Relaxed point defects in Cs3LaV2O8 (P-3m1)

Each is one defect in a periodic cell, named by the atoms that it adds and removes. Nearby atoms may have rearranged, and its site needn't be the most stable one. Unless it was free, the lattice is the bulk crystal's, which may come from another functional.

One interstitial Cu atom (Cs12CuLa4O32V8, net moment 1 μB), relaxed in r2SCAN with the lattice free:
57
Lattice="6.2746 -0.0867 8.4145 6.2769 0.0869 -8.4151 18.8271 10.869 -0.1096" pbc="T T T"
O 9.497 2.038 -7.881
O 18.838 7.142 -7.904
Cs 21.976 9.077 -6.295
V 9.437 1.879 -6.231
V 18.842 7.256 -6.169
Cs 12.566 3.635 -5.924
O 7.991 1.026 -5.769
O 17.442 6.496 -5.53
La 25.119 10.859 -4.474
La 15.681 5.466 -4.122
O 23.392 9.857 -3.155
O 26.85 9.858 -3.158
O 20.547 9.877 -3.019
O 6.293 1.967 -2.903
O 12.568 1.99 -2.935
O 17.433 4.434 -2.754
O 11.084 4.458 -2.815
O 14.056 4.46 -2.806
O 15.727 7.432 -2.718
O 21.962 7.431 -2.72
Cs 9.445 1.802 -2.416
Cs 18.844 7.304 -2.369
V 21.993 9.139 -2.404
V 12.569 3.64 -2.266
O 22.077 9.426 -0.775
O 28.158 9.427 -0.774
O 12.569 3.612 -0.481
Cs 6.289 0.208 -0.072
Cs 12.564 0.35 -0.074
Cs 9.035 5.107 0.044
Cs 16.094 5.106 0.042
Cu 12.563 5.329 0.02
O 9.368 1.954 0.534
O 18.845 6.819 0.543
Cs 21.984 8.989 2.119
V 9.42 1.793 2.184
V 18.842 7.118 2.179
O 18.841 8.825 2.499
O 25.117 8.832 2.632
O 4.565 0.925 2.721
O 8.012 0.925 2.714
O 10.864 0.939 2.651
Cs 12.565 3.527 2.659
O 9.427 3.388 2.874
O 15.701 3.388 2.872
O 13.966 6.408 2.882
O 17.421 6.385 2.86
O 20.259 6.385 2.865
La 6.291 -0.031 4.16
La 15.729 5.379 4.29
O 23.418 9.79 5.4
O 13.979 4.347 5.663
Cs 18.843 7.245 5.846
Cs 9.415 1.714 5.999
V 21.97 9.053 6.012
V 12.567 3.485 6.184
O 12.566 3.38 7.845

One interstitial He atom (Cs12HeLa4O32V8), relaxed in r2SCAN with the lattice free:
57
Lattice="6.232 -0.0667 8.3883 6.2684 0.0625 -8.4156 18.7469 10.8149 -0.1247" pbc="T T T"
Cs 12.546 3.618 -6.296
V 18.792 7.342 -6.251
Cs 21.901 9.115 -6.191
V 9.423 1.785 -6.098
O 17.381 6.459 -5.756
O 7.994 1.097 -5.394
La 15.635 5.39 -4.449
La 6.237 0.067 -4.114
O 13.861 4.338 -3.245
O 15.621 7.385 -3.056
O 17.297 4.373 -3.049
O 21.878 7.365 -2.978
O 11.029 4.382 -2.935
O 23.288 9.84 -2.851
O 26.7 9.839 -2.875
O 20.444 9.81 -2.722
O 6.216 1.951 -2.61
O 12.47 1.973 -2.462
Cs 18.739 7.17 -2.502
V 12.519 3.704 -2.345
V 21.894 8.963 -2.3
Cs 9.329 1.802 -2.157
O 18.817 4.025 -0.782
O 12.725 4.174 -0.766
O 21.947 8.812 -0.645
Cs 21.899 5.688 -0.165
Cs 15.633 5.659 -0.145
Cs 24.925 10.555 -0.064
He 11.286 2.123 0.033
Cs 19.072 10.436 0.005
O 18.693 7.402 0.448
O 24.989 7.475 0.493
O 3.17 1.321 0.706
O 8.921 1.278 0.775
V 18.758 7.229 2.098
Cs 12.54 3.613 2.186
V 9.32 1.718 2.325
O 9.431 3.448 2.444
Cs 21.918 9.021 2.354
O 15.658 3.442 2.487
O 20.206 6.376 2.523
O 13.959 6.411 2.616
O 17.357 6.36 2.642
O 10.838 1 2.789
O 18.784 8.823 2.787
O 25.026 8.858 2.863
O 4.572 1.038 3.05
O 8.055 1.119 3.345
La 15.639 5.335 4.003
La 6.241 0.016 4.432
O 13.872 4.293 5.249
O 23.277 9.763 5.658
V 12.477 3.604 6.017
Cs 18.75 7.125 5.97
V 21.83 8.893 6.07
Cs 9.351 1.783 6.219
O 21.744 8.667 7.708
